Relaxed surfaces of NaCs11Mg2Ge16 (P21)

Miller indices refer to the conventional cell with roughly a = 13.5 Å, b = 13.9 Å, c = 13.4 Å, beta = 89.8°. A slab's termination, or an adsorbate's site, needn't be the most stable one. Unless it was free, the lattice is the bulk crystal's, which may come from another functional.

A (001) slab (22 Cs, 32 Ge, 4 Mg and 2 Na atoms), relaxed in r2SCAN with the first 20 atoms held:
60
Lattice="13.4696 0 0 0 13.8703 0 0 0 29.5247" pbc="T T F"
Ge 6.125 9.605 12.358
Ge 0.292 2.619 12.557
Ge 4.034 9.513 13.765
Ge 2.418 2.664 13.919
Cs 6.056 3.581 13.866
Ge 5.611 7.563 13.944
Na 0.492 10.002 13.908
Ge 1.059 0.556 14.079
Cs 2.257 6.226 14.63
Cs 4.462 13.189 14.602
Cs 9.08 6.254 14.923
Cs 11.285 13.161 14.895
Ge 12.483 7.492 15.446
Ge 7.931 0.628 15.581
Na 13.05 3.066 15.616
Ge 11.124 9.599 15.606
Cs 7.486 10.516 15.659
Ge 9.508 2.578 15.76
Ge 13.251 9.554 16.967
Ge 7.417 2.67 17.166
Cs 8.965 0.886 8.613
Ge 7.909 6.446 8.939
Cs 7.298 9.947 8.913
Cs 12.968 2.826 9.045
Cs 11.562 7.75 8.969
Ge 9.535 4.575 9.148
Ge 12.566 13.111 9.104
Ge 10.807 11.362 9.228
Ge 7.361 4.354 10.414
Cs 3.647 4.465 10.594
Cs 2.888 11.404 10.674
Ge 12.698 11.203 10.915
Ge 9.271 5.985 11.224
Ge 10.8 12.986 11.156
Mg 6.713 6.952 11.419
Mg 13.377 13.834 11.642
Ge 4.152 7.984 11.747
Ge 2.395 1.187 11.886
Cs 10.106 2.552 12.289
Cs 9.807 9.52 12.304
Cs 3.735 2.585 17.221
Cs 3.436 9.487 17.236
Ge 11.147 8.122 17.639
Ge 9.39 1.048 17.778
Mg 0.165 6.898 17.883
Mg 6.829 0.017 18.105
Ge 4.272 12.92 18.301
Ge 2.742 6.051 18.369
Ge 0.844 4.267 18.609
Cs 10.654 4.469 18.851
Cs 9.895 11.4 18.93
Ge 6.181 11.289 19.11
Ge 2.735 4.427 20.296
Ge 0.976 6.176 20.421
Ge 4.007 11.51 20.377
Cs 0.574 9.761 20.479
Cs 1.98 0.815 20.556
Cs 6.244 3.012 20.611
Ge 5.633 13.381 20.585
Cs 4.578 7.822 20.912

A (111) slab (44 Cs, 64 Ge, 8 Mg and 4 Na atoms), relaxed in r2SCAN with the first 69 atoms held:
120
Lattice="18.9759 0 0 9.4406 16.8194 0 0 0 33.4195" pbc="T T F"
Na 10.461 3.027 12.561
Ge 5.011 8.475 12.568
Cs 16.037 8.4 12.72
Cs 8.878 10.475 12.754
Mg 16.771 15.854 12.929
Mg 26.007 15.89 12.987
Mg 11.74 7.331 13.093
Mg 21.48 7.399 13.106
Cs 13.109 11.389 13.053
Cs 14.695 4.452 13.239
Cs 7.869 6.306 13.365
Ge 9.073 14.132 13.632
Ge 7.797 1.717 13.68
Ge 18.956 6.379 13.654
Cs 18.807 2.529 14.012
Ge 18.167 13.776 14.131
Cs 12.474 15.891 14.06
Cs 4.434 3.752 14.213
Ge 16.697 11.758 14.241
Ge 23.5 15.776 14.184
Ge 13.07 1.266 14.263
Ge 22.503 9.728 14.349
Ge 15.554 13.965 14.524
Ge 15.543 1.07 14.712
Ge 6.001 9.38 14.694
Ge 4.53 7.374 14.955
Ge 11.273 8.998 15.325
Ge 13.24 7.234 15.384
Ge 10.742 6.381 15.494
Cs 19.239 9.6 15.963
Cs 25.265 12.919 16.035
Cs 19.634 16.67 15.984
Ge 2.374 1.699 16.645
Cs 5.962 0.458 16.728
Cs 27.922 16.161 16.72
Cs 20.635 5.6 16.84
Na 8.609 8.426 16.95
Cs 14.636 10.228 17.032
Cs 12.782 3.792 17.081
Ge 11.818 7.64 17.384
Cs 17.411 13.345 17.81
Cs 23.616 16.775 17.947
Cs 23.351 9.572 18.035
Ge 19.88 2.324 18.567
Ge 3.517 2.758 18.601
Ge 2.573 0.274 18.711
Ge 8.328 12.37 19.023
Ge 9.998 1.986 19.079
Ge 17.57 8.589 19.056
Ge 18.012 16.774 19.426
Ge 20.034 8.343 19.457
Ge 26.229 14.587 19.517
Cs 11.201 10.357 19.72
Ge 19.09 10.653 19.684
Ge 20.477 16.488 19.8
Cs 10.124 5.598 19.86
Ge 24.806 12.575 19.859
Cs 14.43 6.964 19.991
Ge 7.057 7.791 20.012
Ge 14.54 12.225 20.144
Ge 14.546 3.093 20.414
Na 10.461 14.465 20.407
Cs 6.596 3.019 20.566
Cs 18.413 5.094 20.599
Mg 7.33 10.473 20.774
Mg 16.566 10.509 20.833
Mg 2.3 1.95 20.938
Cs 3.668 6.008 20.899
Mg 12.04 2.018 20.951
Cs 6.179 1.636 8.472
Ge 11.846 7.308 8.711
Cs 9.625 4.51 8.834
Cs 15.494 6.668 8.976
Cs 10.47 10.824 8.979
Cs 4.316 6.02 10.03
Cs 17.375 1.765 10.133
Cs 13.792 14.886 10.406
Ge 10.308 7.594 10.7
Ge 12.783 8.462 10.75
Ge 12.301 5.871 10.764
Ge 8.093 14.025 11.113
Ge 8.407 0.948 11.181
Ge 19.449 7.357 11.184
Ge 18.004 5.337 11.543
Ge 7.297 3.183 11.632
Ge 10.525 13.692 11.612
Ge 9.615 16.019 11.831
Ge 20.459 5.044 11.933
Cs 20.705 15.673 11.878
Ge 5.893 1.143 11.961
Cs 19.647 10.925 12.05
Cs 24.038 12.358 12.232
Ge 16.512 13.168 12.156
Ge 14.519 0.75 12.27
Cs 14.677 15.908 20.99
Cs 17.413 0.929 21.152
Ge 9.533 0.96 21.516
Ge 18.621 8.774 21.499
Ge 7.776 13.148 21.537
Cs 22.058 10.487 21.907
Cs 18.665 13.918 21.868
Ge 8.709 8.365 22.005
Ge 12.96 12.79 21.973
Cs 23.407 15.249 22.046
Ge 7.269 6.331 22.084
Ge 14.008 10.466 22.097
Ge 13.07 4.324 22.186
Ge 6.118 8.542 22.396
Ge 15.516 3.965 22.589
Ge 15.394 12.558 22.651
Ge 14.051 1.962 22.817
Ge 20.813 3.651 23.084
Ge 3.839 2.002 23.247
Ge 1.377 1.026 23.314
Cs 10.177 11.123 23.729
Cs 9.975 3.977 23.833
Na 18.157 3.114 24.268
Cs 13.074 15.445 24.796
Cs 4.647 5.271 24.853
Ge 2.314 2.355 25.241

A (11-1) slab (44 Cs, 64 Ge, 8 Mg and 4 Na atoms), relaxed in r2SCAN with the first 66 atoms held:
120
Lattice="19.0273 0 0 -9.4664 16.8049 0 0 0 33.1936" pbc="T T F"
Mg 11.808 4.368 12.5
Mg -2.268 12.685 12.513
Cs 10.708 8.468 12.583
Cs 8.823 1.321 12.736
Cs 15.999 3.338 12.719
Ge 4.646 3.223 12.9
Ge 6.932 15.623 12.977
Ge -4.442 11.05 13.073
Cs -4.589 16.207 13.25
Cs 0.504 0.903 13.393
Ge 1.372 6.901 13.356
Ge 5.684 10.835 13.407
Cs 11.312 12.91 13.41
Ge 0.245 12.588 13.671
Ge -1.097 6.637 13.82
Ge 7.111 8.805 13.755
Ge 1.097 14.932 13.977
Ge 8.236 11.013 14.128
Ge 0.316 4.62 14.172
Ge -1.372 14.595 14.391
Ge 10.259 4.075 14.745
Ge 12.095 5.955 14.827
Ge 12.847 3.431 14.902
Cs 4.285 13.733 15.228
Cs 4.589 6.422 15.272
Cs -1.483 9.926 15.321
Ge -7.111 15.657 16.021
Cs 8.32 14.443 16.132
Cs 3.158 2.583 16.185
Cs -4.34 13.056 16.223
Cs 10.949 0.718 16.498
Cs 15.386 5.926 16.484
Cs 8.963 7.099 16.618
Ge 11.601 4.484 16.814
Na 0.278 13.456 16.849
Cs 0.644 6.638 17.246
Cs 6.308 10.31 17.173
Ge 1.23 0.001 17.943
Ge -7.593 14.247 18.04
Ge -5.684 16.069 18.039
Ge -3.381 9.422 18.427
Ge 4.442 15.836 18.36
Ge 6.311 5.304 18.623
Ge -2.135 11.586 18.716
Ge 5.666 13.679 18.674
Ge 3.8 5.204 18.781
Ge 3.155 13.569 18.825
Ge 4.821 7.481 18.96
Cs 13.807 2.693 19.088
Cs 12.495 7.354 19.132
Ge -0.793 9.508 19.085
Na 9.189 3.422 19.234
Ge -1.967 4.818 19.54
Ge 9.222 0.146 19.577
Ge 9.15 9.173 19.8
Cs 17.181 0.019 19.972
Cs 5.182 2.011 20.08
Mg 2.268 15.906 20.087
Mg -2.342 7.522 20.171
Cs -5.919 11.8 20.18
Mg 7.199 7.328 20.344
Mg -7.219 15.816 20.331
Cs 1.147 3.112 20.414
Cs 8.823 12.769 20.567
Cs -3.029 14.786 20.55
Ge 4.646 14.671 20.731
Ge 11.987 4.31 8.202
Cs 14.493 1.542 8.326
Cs 8.282 3.479 8.279
Cs 13.637 7.702 8.436
Cs 10.098 12.141 9.444
Ge 10.992 5.551 10.145
Ge 11.333 2.912 10.2
Ge 13.422 4.505 10.276
Ge 4.492 4.464 10.453
Ge 6.127 14.787 10.571
Ge -3.17 10.573 10.823
Ge 16.793 0.151 10.861
Ge 3.24 2.229 10.929
Ge 5.812 2.406 10.863
Ge -5.708 10.556 10.957
Ge -4.575 12.782 10.998
Cs 4.258 8.129 11.21
Ge 8.721 14.92 11.22
Cs 3.021 12.793 11.26
Ge -0.219 5.559 11.711
Na -0.831 8.728 11.655
Ge 7.563 10.194 11.692
Ge -0.324 14.53 11.973
Mg 2.276 4.52 12.142
Cs 7.786 5.421 12.17
Cs 13.1 0.391 12.334
Mg 7.157 12.908 12.299
Cs 14.601 7.369 12.454
Ge -2.574 10.274 20.841
Ge 4.982 5.742 20.922
Cs 4.924 10.801 20.975
Ge 10.862 1.571 21.11
Cs 0.501 12.48 21.136
Ge 15.116 5.494 21.188
Cs 1.636 7.453 21.155
Ge 9.67 7.22 21.505
Ge 16.469 3.421 21.611
Ge 8.4 1.391 21.671
Ge 10.632 9.548 21.801
Ge -1.441 5.621 22.063
Ge 0.347 16.19 22.094
Ge 8.123 9.259 22.231
Ge 2.8 0.52 22.622
Ge -6.261 14.732 22.706
Ge -8.726 15.685 22.668
Cs 11.98 4.607 22.84
Cs 13.672 0.393 23.16
Cs 7.473 4.711 23.219
Cs -4.438 8.447 23.322
Cs -0.078 2.131 24.289
Na 9.898 8.147 24.403
Cs -3.528 16.583 24.355
Cs 10.576 12.475 24.543
Ge -7.227 15.982 24.69
